Relaxed structures: amorphous Lu50Hf31Zr19 oxide

A learned potential made each cell by melting and quenching, and DFT then relaxed it at 0 K.

A cell of the glass, with its volume free (Hf11Lu18O63Zr7), relaxed in r2SCAN+rVV10:
99
Lattice="10.8023 0 0 0 10.8023 0 0 0 10.8023" pbc="T T T"
Lu 7.393 3.629 0.127
O 6.185 0.336 0.174
Lu 2.101 9.411 0.426
Lu 9.589 6.377 0.471
Lu 4.872 6.805 0.481
O 3.184 5.241 0.742
O 0.794 7.501 0.855
O 8.613 1.947 1.063
O 2.983 2.43 1.06
O 0.512 0.086 1.171
O 6.16 5.198 1.237
Hf 1.607 4.002 1.466
O 8.175 9.749 1.523
O 3.638 10.767 1.512
O 3.279 7.894 1.643
O 8.767 4.592 1.703
O 0.322 2.582 1.933
Lu 4.618 3.829 1.874
Hf 7.108 0.803 2.034
O 8.238 7.14 1.997
O 6.223 2.524 2.055
O 5.585 7.764 2.311
Lu 2.015 1.026 2.708
Lu 10.187 9.944 2.734
O 1.095 5.42 2.808
Hf 1.658 7.378 2.808
O 1.866 9.486 2.798
Zr 9.285 2.896 2.892
Hf 7.258 5.509 2.933
Zr 4.158 9.276 3.024
O 6.001 10.292 3.005
Hf 7.197 8.553 3.105
O 2.706 3.394 3.392
O 8.671 0.971 3.46
O 10.694 8.023 3.575
O 5.133 5.137 3.707
O 7.831 3.906 4.007
O 0.51 0.188 4.201
O 3.094 7.903 4.33
O 3.468 0.149 4.378
O 7.462 6.879 4.442
O 10.424 2.724 4.561
O 8.473 9.279 4.599
O 5.283 2.552 4.807
Lu 0.783 4.407 4.774
O 9.954 5.623 4.782
Hf 3.907 4.013 4.946
O 5.592 8.643 4.854
Zr 9.474 7.407 5.169
Lu 1.841 9.692 5.392
Lu 9.765 0.877 5.52
O 2.611 5.527 5.452
Zr 4.593 6.98 5.67
Zr 4.562 1.041 5.929
Lu 6.927 3.636 5.901
O 6.382 0.273 6.058
O 3.055 2.683 6.347
O 0.338 8.174 6.295
Hf 7.08 9.199 6.324
O 5.078 4.967 6.422
O 8.545 2.351 6.683
O 0.681 0.091 6.846
O 0.371 4.581 7
O 3.302 7.763 6.976
O 8.709 10.437 6.982
Lu 1.524 6.556 7.08
O 8.519 7.8 7.054
O 3.374 10.489 7.066
O 7.825 5.08 7.238
O 5.921 7.651 7.207
O 5.878 2.312 7.554
Hf 7.528 1.047 7.986
Lu 1.82 3.401 7.959
Lu 9.365 3.91 8.109
Lu 10.056 9.007 8.242
Zr 1.927 0.451 8.396
O 6.491 10.031 8.387
Lu 4.753 3.932 8.549
Lu 4.46 8.87 8.505
O 2.716 5.176 8.626
Zr 7.346 6.556 8.573
O 0.442 2.087 8.87
O 0.488 7.077 8.901
O 3.23 2.102 9.049
O 8.293 2.441 9.298
O 5.791 5.568 9.359
O 0.797 10.035 9.479
O 8.818 10.655 9.502
O 8.567 5.21 9.747
O 3.439 10.446 9.727
O 8.647 7.92 9.781
O 3.224 7.743 9.905
O 5.989 8.116 10.018
Hf 1.848 6.312 10.152
Hf 7.379 9.513 10.342
Lu 10.135 1.197 10.51
O 5.3 3.021 10.463
Hf 4.263 1.25 10.725
O 0.53 4.821 10.782

A cell of the glass, with its volume free (Hf11Lu18O63Zr7), relaxed in r2SCAN+rVV10:
99
Lattice="10.9366 0 0 0 10.9366 0 0 0 10.9366" pbc="T T T"
O 8.166 9.99 0.079
Hf 5.611 2.855 0.226
O 4.649 8.674 0.154
Zr 2.062 1.805 0.252
Hf 9.478 3.336 0.29
O 5.555 4.936 0.266
O 3.082 10.859 0.393
Lu 1.473 5.98 0.662
Hf 9.159 6.491 0.727
O 7.54 2.975 0.866
O 10.53 4.895 1.049
Lu 6.744 8.62 1.042
Hf 2.762 9.072 1.24
O 0.763 9.4 1.188
Lu 8.055 0.869 1.356
O 2.175 3.911 1.387
O 8.698 7.983 1.987
O 9.928 2.424 2.081
O 4.83 2.961 2.12
O 2.898 6.972 2.108
O 2.033 1.396 2.237
Lu 4.889 5.383 2.207
O 8.32 5.474 2.284
O 0.27 6.757 2.646
O 5.971 7.171 2.659
O 9.234 10.718 2.806
Lu 10.503 8.888 2.948
O 6.591 9.677 2.98
O 3.428 9.658 3.112
Zr 2.47 3.227 3.246
Lu 10.018 4.561 3.23
O 7.402 1.511 3.375
Zr 10.329 1.238 3.834
O 6.084 4.537 3.832
Zr 7.866 6.869 3.781
O 3.487 4.913 3.859
Hf 1.894 6.484 3.911
Hf 5.762 2.468 3.972
O 0.651 10.492 3.98
Hf 2.513 0.276 4.065
Lu 5.049 8.557 4.145
O 1.047 4.627 4.242
O 3.799 1.938 4.293
Hf 7.73 10.563 4.396
O 8.959 8.545 4.539
O 1.241 2.016 4.574
O 9.683 3.03 4.772
O 8.948 5.568 4.89
O 3.556 7.148 4.978
O 5.865 0.457 5.081
O 1.109 7.878 5.166
O 6.435 6.965 5.304
O 9.399 0.37 5.401
Lu 4.889 5.334 5.497
O 6.197 3.228 5.901
O 2.781 10.386 5.852
Lu 0.426 3.441 6.094
Lu 8.192 3.957 6.153
O 7.46 9.655 6.262
O 4.841 8.812 6.35
Lu 9.986 9.353 6.437
Hf 2.662 8.351 6.515
Hf 5.707 10.553 6.879
O 3.863 4.14 7.002
Lu 7.015 7.724 7.279
O 0.565 5.14 7.431
O 9.65 3.084 7.524
O 1.293 2.118 7.555
O 0.965 9.247 7.619
Lu 5.227 2.619 7.697
O 7.767 5.522 7.66
O 2.87 6.754 7.708
O 9.161 7.887 7.722
Lu 2.219 0.171 7.789
O 6.885 1.107 7.833
O 4.275 0.725 7.952
Lu 2.392 4.687 8.344
O 9.659 10.717 8.347
Lu 9.829 6.009 8.398
O 3.41 9.272 8.539
O 5.558 6.712 8.635
Zr 10.531 1.69 8.729
O 6.369 9.592 8.731
Hf 7.837 0.015 9.251
O 6.239 3.469 9.264
Zr 3.778 7.44 9.433
Zr 6.764 5.4 9.6
O 1.089 0.413 9.707
Lu 0.34 9.166 9.891
Lu 4.632 10.626 9.924
O 8.793 4.92 10.092
O 2.984 5.626 10.107
O 9.026 1.552 10.206
O 3.741 2.326 10.221
O 0.39 2.895 10.247
O 10.588 7.051 10.257
O 2.092 8.007 10.53
O 7.469 7.025 10.7
O 6.246 0.845 10.796

A cell of the glass, with its volume free (Hf11Lu18O63Zr7), relaxed in r2SCAN+rVV10:
99
Lattice="10.8399 0 0 0 10.8399 0 0 0 10.8399" pbc="T T T"
O 3.782 8.437 0.186
Lu 1.992 9.7 0.21
Lu 1.328 2.125 0.609
Lu 4.458 3.643 0.856
O 9.335 6.39 1.02
Hf 9.532 10.511 1.194
O 1.259 6.351 1.287
O 10.674 3.64 1.363
O 3.891 5.857 1.438
O 6.767 7.159 1.5
O 8.09 3.058 1.732
O 2.551 0.365 1.766
O 2.588 3.442 1.785
O 0.525 9.508 1.847
O 10.731 1.149 2.059
O 5.269 1.867 2.065
Lu 7.881 5.264 2.186
O 8.744 8.907 2.215
Lu 10.506 7.57 2.396
Hf 5.137 6.957 2.613
O 8.112 0.385 2.716
O 5.066 9.199 2.657
Zr 4.295 0.327 2.817
Lu 2.17 5.194 2.948
Hf 9.958 2.839 3.02
O 5.958 5.163 3.147
Hf 7.173 9.414 3.345
Zr 1.187 0.029 3.462
Lu 6.965 2.05 3.482
O 9.051 6.464 3.572
O 8.364 3.817 4.044
O 0.256 4.224 4.018
O 3.675 6.601 4.139
O 0.825 6.824 4.241
O 5.805 0.161 4.284
O 3.085 1.191 4.284
O 6.215 7.769 4.401
O 2.499 9.483 4.397
O 10.737 9.565 4.429
O 0.095 1.499 4.51
O 2.864 4.026 4.862
O 5.656 2.918 5.025
Hf 10.032 5.768 5.081
Lu 6.627 4.848 5.226
Lu 4.282 8.553 5.197
O 7.882 9.569 5.198
O 8.106 1.466 5.576
Hf 1.077 8.366 5.644
Hf 3.874 2.421 5.701
Lu 0.758 3.088 5.911
Lu 9.664 10.675 5.921
O 8.198 6.15 5.985
Zr 3.272 5.661 6.091
Lu 6.472 0.224 6.339
O 9.806 4.114 6.448
O 2.775 7.638 6.442
O 5.304 6.148 6.48
O 10.527 7.18 6.635
Lu 7.209 7.936 6.56
O 1.644 4.869 7.012
O 4.73 1.192 7.086
O 5.438 9.198 7.053
O 0.604 9.792 7.13
O 10.32 1.526 7.23
O 2.296 2.207 7.172
Zr 8.533 2.53 7.278
O 4.139 4.06 7.353
O 7.044 4.086 7.369
O 8.593 9.448 7.641
Lu 8.841 5.398 7.918
O 7.285 1.236 8.169
Lu 1.177 0.766 8.393
Zr 5.528 5.265 8.468
O 7.129 6.583 8.511
Hf 2.408 3.87 8.705
Lu 10.509 8.416 8.693
O 4.262 6.98 8.873
Hf 4.657 1.361 9.092
O 3.167 10.559 9.117
O 9.02 3.56 9.178
Zr 4.658 8.965 9.241
O 9.636 6.596 9.399
Lu 7.695 10.336 9.431
O 0.861 2.859 9.458
O 1.578 5.455 9.557
O 1.433 8.049 9.843
O 4.002 4.789 9.88
O 6.538 8.557 9.895
O 5.601 10.768 9.938
O 5.854 2.778 10.034
O 3.248 2.317 10.149
O 0.474 0.192 10.339
O 9.187 9.078 10.448
Hf 2.901 6.608 10.539
Zr 7.844 7.146 10.536
Hf 7.763 2.898 10.578
O 8.468 0.961 10.811
O 7.223 5.004 10.76
Lu 10.723 5.197 10.75

A cell of the glass, with its volume free (Hf11Lu18O63Zr7), relaxed in r2SCAN+rVV10:
99
Lattice="11.0015 0 0 0 11.0015 0 0 0 11.0015" pbc="T T T"
O 8.922 6.587 0.021
Lu 2.084 8.624 0.102
O 10.723 1.143 0.417
Lu 6.479 1.467 0.421
O 0.584 6.664 0.515
Lu 4.599 4.208 0.614
O 5.317 8.086 0.937
O 9.094 9.079 0.929
O 4.415 2.167 1.043
O 6.461 5.223 1.191
Lu 10.051 2.971 1.426
O 2.685 10.548 1.362
Zr 1.82 5.452 1.651
Lu 7.059 9.279 1.71
Lu 10.612 10.538 1.818
O 1.104 3.578 1.919
Lu 9.716 7.117 2.009
O 2.683 7.575 1.97
O 6.082 0.202 2.145
O 7.817 2.546 2.067
O 3.75 5.209 2.27
O 9.254 4.933 2.445
Hf 4.673 7.095 2.615
O 7.667 7.441 2.696
Hf 7.305 4.514 2.872
O 10.999 8.727 2.92
Lu 4.108 10.654 3.079
O 8.708 10.667 3.06
O 0.616 6.077 3.27
Zr 7.314 1.067 3.644
O 5.299 8.808 3.596
O 0.53 0.615 3.787
Lu 1.479 2.513 3.794
Hf 1.649 7.893 3.849
O 3.348 1.488 3.892
O 5.79 5.79 3.863
O 2.452 9.69 3.988
O 6.269 3.021 4.081
O 10.505 3.262 4.254
O 3.393 6.938 4.374
Hf 10.224 5.227 4.587
O 8.123 5.031 4.745
O 9.575 7.193 4.712
O 5.643 0.481 4.781
Lu 7.4 7.156 4.785
Lu 9.619 9.415 4.765
Zr 4.594 2.327 5.154
O 3.215 3.976 5.191
O 8.292 1.583 5.274
O 7.642 9.221 5.471
Hf 4.497 5.773 5.589
Zr 1.512 10.567 5.636
O 0.904 8.53 5.66
Lu 5.527 9.415 5.847
Lu 10.276 1.857 6.047
Lu 7.526 3.438 6.026
O 0.66 5.431 5.981
O 1.422 2.251 6.115
O 10.539 10.731 6.113
O 5.675 7.24 6.206
O 3.482 10.151 6.293
O 5.5 4.065 6.544
O 9.402 3.675 6.927
Hf 1.935 4.087 6.863
O 4.247 1.637 7.033
O 3.071 6.064 7.007
Lu 1.054 7.226 7.388
O 7.104 2.203 7.808
O 1.551 10.61 7.869
O 5.519 10 7.987
Hf 3.577 10.991 8.099
O 10.316 1.725 8.3
O 3.432 3.864 8.344
Hf 5.237 2.94 8.363
O 1.175 5.19 8.502
Lu 7.336 0.113 8.716
O 10.4 7.477 8.698
Zr 8.891 3.051 8.921
O 8.276 5.043 8.908
O 9.274 10.272 8.952
Hf 3.239 5.817 9.094
O 2.408 7.623 9.19
Zr 0.191 0.348 9.445
O 7.386 7.912 9.504
O 4.909 1.252 9.55
O 5.102 6.384 9.647
O 2.056 1.31 9.69
Lu 5.387 8.672 9.82
Lu 10.575 5.664 9.87
O 6.026 3.781 10.02
Hf 9.281 8.571 9.965
O 3.578 9.982 9.97
O 8.083 1.627 10.11
Zr 7.13 5.917 10.215
O 9.975 3.744 10.518
O 0.285 9.596 10.653
O 6.643 10.341 10.658
O 2.771 4.995 10.851
Hf 3.353 0.805 10.997

A cell of the glass, with its volume free (Hf12Lu18O63Zr6), relaxed in r2SCAN+rVV10:
99
Lattice="11.0163 0 0 0 11.0163 0 0 0 11.0163" pbc="T T T"
O 2.595 3.518 0.249
Hf 9.167 3.522 0.193
O 1.501 8.897 0.224
Zr 9.164 0.026 0.523
O 0.061 4.103 0.474
Lu 6.044 9.947 0.642
Lu 10.461 8.001 0.677
Lu 4.077 1.75 0.77
Lu 6.899 6.608 0.862
Hf 3.283 7.98 1.114
O 7.932 4.589 1.302
O 8.999 1.897 1.391
Hf 1.464 10.683 1.368
Hf 1.697 5.135 1.459
O 8.545 7.711 1.605
O 5.253 8.149 1.73
O 10.568 10.076 1.709
O 7.794 10.359 1.767
O 4.996 0.307 1.966
O 0.19 6.386 2.068
O 3.058 6.432 2.445
O 2.686 9.459 2.383
O 2.414 1.164 2.545
O 6.045 5.706 2.66
O 1.268 4.17 3.169
Hf 7.524 4.536 3.361
Lu 8.088 8.82 3.428
Zr 8.879 1.635 3.47
O 9.537 3.671 3.51
O 7.04 2.558 3.595
Hf 10.604 5.38 3.74
Lu 3.862 10.795 3.675
Lu 4.725 6.939 3.832
O 8.746 6.08 4.03
O 10.755 1.106 4.114
Lu 1.44 2.259 4.134
O 8.302 10.865 4.329
O 6.553 7.89 4.719
O 5.59 10.989 4.829
O 3.861 8.838 4.9
O 9.311 8.404 5.113
O 6.781 4.836 5.226
O 0.327 6.073 5.443
Lu 6.515 1.638 5.53
O 4.63 2.713 5.52
O 3.952 5.719 5.479
O 2.705 0.448 5.616
O 0.699 9.619 5.613
O 8.682 1.978 5.693
Lu 9.898 10.906 5.773
O 1.781 3.284 5.975
Lu 7.883 6.551 6.117
Lu 5.857 9.415 6.111
Hf 5.2 4.459 6.345
Hf 10.762 7.934 6.339
Hf 2.552 9.382 6.335
Lu 2.172 5.373 6.724
Zr 3.114 2.058 6.913
O 1.69 7.577 7.016
O 9.107 4.538 7.202
O 10.358 1.17 7.523
O 6.698 2.931 7.53
O 7.081 8.231 7.479
O 7.208 0 7.554
Zr 8.963 2.635 7.57
O 9.568 6.927 7.579
O 4.303 9.202 7.585
O 9.86 9.55 7.585
O 3.772 3.906 7.74
O 6.278 5.676 7.694
O 4.654 1.01 7.869
O 1.831 9.755 8.341
O 3.511 6.447 8.411
O 1.959 1.61 8.621
Hf 8.123 9.455 8.747
O 1.296 4.668 8.775
Zr 10.243 5.439 8.805
Lu 5.356 7.543 8.801
Lu 0.144 10.846 8.895
Hf 6.329 1.341 9.022
Zr 6.773 4.423 9.234
Lu 3.573 10.654 9.211
O 10.217 3.314 9.261
Lu 1.964 7.689 9.287
O 7.92 2.642 9.675
Lu 3.662 4.781 9.739
O 11.009 6.957 9.882
Hf 1.036 2.814 9.978
O 5.319 3.11 10.019
O 8.518 5.271 9.976
O 7.644 0.019 10.081
O 6.931 8.402 10.157
O 9.745 9.571 10.16
O 5.592 5.787 10.27
O 4.014 8.702 10.29
O 5.163 0.461 10.396
O 10.985 1.113 10.714
O 2.565 0.513 10.952
O 2.568 6.332 10.988

A cell of the glass, with its volume free (Hf11Lu18O63Zr7), relaxed in r2SCAN+rVV10:
99
Lattice="10.8925 0 0 0 10.8925 0 0 0 10.8925" pbc="T T T"
Lu 4.503 2.684 0.005
O 8.085 1.058 0.1
O 6.881 9.366 0.202
Lu 9.853 10.721 0.176
Lu 4.688 8.575 0.305
O 0.754 9.276 0.296
O 6.456 4.036 0.543
O 4.815 6.386 0.67
O 9.209 8.4 0.677
Zr 8.507 4.736 0.868
O 5.575 1.05 1.063
O 0.476 1.125 1.097
O 3.505 10.197 1.18
O 3.637 4.195 1.295
Hf 0.093 7.463 1.336
O 2.096 6.566 1.564
O 1.027 3.616 1.691
O 9.865 5.915 1.902
Lu 1.638 10.398 1.998
O 8.829 3.228 2.146
Hf 5.435 5.008 2.145
O 7.242 5.978 2.061
Lu 7.411 1.647 2.157
Lu 7.671 9.143 2.191
O 9.199 10.754 2.289
Hf 2.19 4.939 2.631
O 5.521 8.74 2.561
Lu 4.636 10.817 2.844
Lu 10.619 2.343 2.902
O 0.53 8.752 2.896
O 5.947 3.175 3.116
O 6.765 0.013 3.538
O 0.736 0.612 3.74
Lu 8.681 6.3 3.684
O 3.99 4.807 3.754
O 1.025 6.157 3.848
O 8.907 8.439 3.872
O 2.946 9.756 3.938
O 3.543 1.555 4.034
Hf 10.032 10.299 4.182
O 8.965 1.29 4.436
O 10.72 3.795 4.466
Hf 1.757 8.085 4.46
O 6.732 6.424 4.606
Lu 5.428 8.082 4.597
Hf 4.701 3.007 4.684
O 3.538 7.221 4.793
O 0.595 9.472 5.437
Lu 2.16 0.395 5.497
Zr 7.336 0.303 5.56
O 5.929 1.736 5.722
Hf 0.498 5.282 5.695
O 9.377 6.213 5.694
O 7.705 4.031 5.845
O 6.269 9.537 5.91
Lu 9.477 2.86 5.982
O 2.252 4.401 5.997
O 9.108 10.118 6.1
O 1.199 7.12 6.165
Hf 3.696 5.906 6.341
O 0.209 1.309 6.46
O 4.785 4.127 6.492
Hf 7.335 5.937 6.539
Lu 9.928 8.103 6.544
O 5.42 7.006 6.772
O 3.053 1.657 7.05
O 3.781 9.743 7.033
O 8.288 1.502 7.258
O 10.464 4.39 7.343
Lu 6.498 2.915 7.47
O 8.063 7.546 7.602
Zr 10.098 0.333 7.814
Zr 5.468 8.957 7.791
Lu 2.864 3.56 8.027
O 2.984 5.962 8.107
O 7.058 4.822 8.188
O 10.68 7.224 8.295
O 1.185 10.171 8.253
O 7.147 10.02 8.521
Lu 3.113 0.219 8.606
O 5.591 1.838 9.142
Zr 10.4 5.365 9.135
O 9.699 9.528 9.123
Hf 1.045 8.481 9.343
O 6.01 7.665 9.41
O 10.536 1.36 9.485
O 1.346 4.322 9.488
O 4.331 4.32 9.501
O 4.762 10.085 9.534
Zr 8.092 8.237 9.634
Lu 6.036 5.577 9.839
O 2.618 2.015 9.936
O 2.901 8.032 9.891
Hf 6.483 0.285 10.077
O 8.445 6.135 10.107
Lu 2.828 5.88 10.37
O 9.882 3.887 10.477
O 0.591 6.628 10.46
Zr 0.736 2.659 10.631
